Relaxed point defects in SiMn3Fe2Ge2 (Ibam)

Each is one defect in a periodic cell, named by the atoms that it adds and removes. Nearby atoms may have rearranged, and its site needn't be the most stable one. Unless it was free, the lattice is the bulk crystal's, which may come from another functional.

One interstitial H atom (Fe12Ge12HMn18Si6, net moment 77.7 μB), relaxed in r2SCAN with the lattice free:
49
Lattice="0.0093 -9.1589 0 9.3427 -0.0091 0 4.6667 4.5749 7.2453" pbc="T T T"
Ge 3.148 -7.688 0.014
Mn 0.74 -7.149 0.006
Mn 5.417 -6.63 0.016
Fe 2.66 -5.266 0.03
Mn 8.533 -2.061 0.03
Ge 6.132 -1.524 0.026
Fe 1.94 -0.69 0.005
Ge 7.813 -6.108 0.155
Si 4.64 -4.598 1.226
Mn 9.339 -4.584 1.231
Mn 4.663 0 1.22
Si 9.307 -0.023 1.225
Ge 3.137 -1.524 2.296
Mn 3.866 -6.636 2.421
Ge 10.808 -6.108 2.426
Fe 6.616 -5.274 2.446
Ge 7.815 -3.113 2.438
Mn 5.406 -2.574 2.445
Mn 10.084 -2.055 2.435
Fe 7.326 -0.692 2.421
Mn 8.54 -7.161 2.46
Fe 2.67 -3.932 2.467
Fe 1.94 0.639 2.455
Ge 6.128 1.47 2.467
Si 4.647 -4.627 3.638
Mn 9.324 -4.604 3.642
Mn 4.596 -0.037 3.634
Si 9.286 -0.028 3.639
Ge 7.816 -6.092 4.848
Fe 11.997 -5.253 4.848
Fe 6.606 -3.935 4.848
Ge 10.808 -3.087 4.848
Mn 3.888 -2.643 4.848
Mn 8.532 -2.064 4.848
Ge 6.145 -1.516 4.848
H 3.596 -0.9 4.848
Fe 11.212 -0.662 4.848
Fe 7.325 0.643 4.848
Ge 12.466 1.511 4.848
Mn 10.065 1.998 4.848
Mn 5.41 2.51 4.848
Si 4.647 -4.627 6.059
Mn 9.324 -4.604 6.054
Mn 4.596 -0.037 6.063
Si 9.286 -0.028 6.058
Fe 12.012 -3.941 7.23
Fe 11.283 0.63 7.241
Ge 6.128 1.47 7.23
Mn 8.531 1.998 7.236
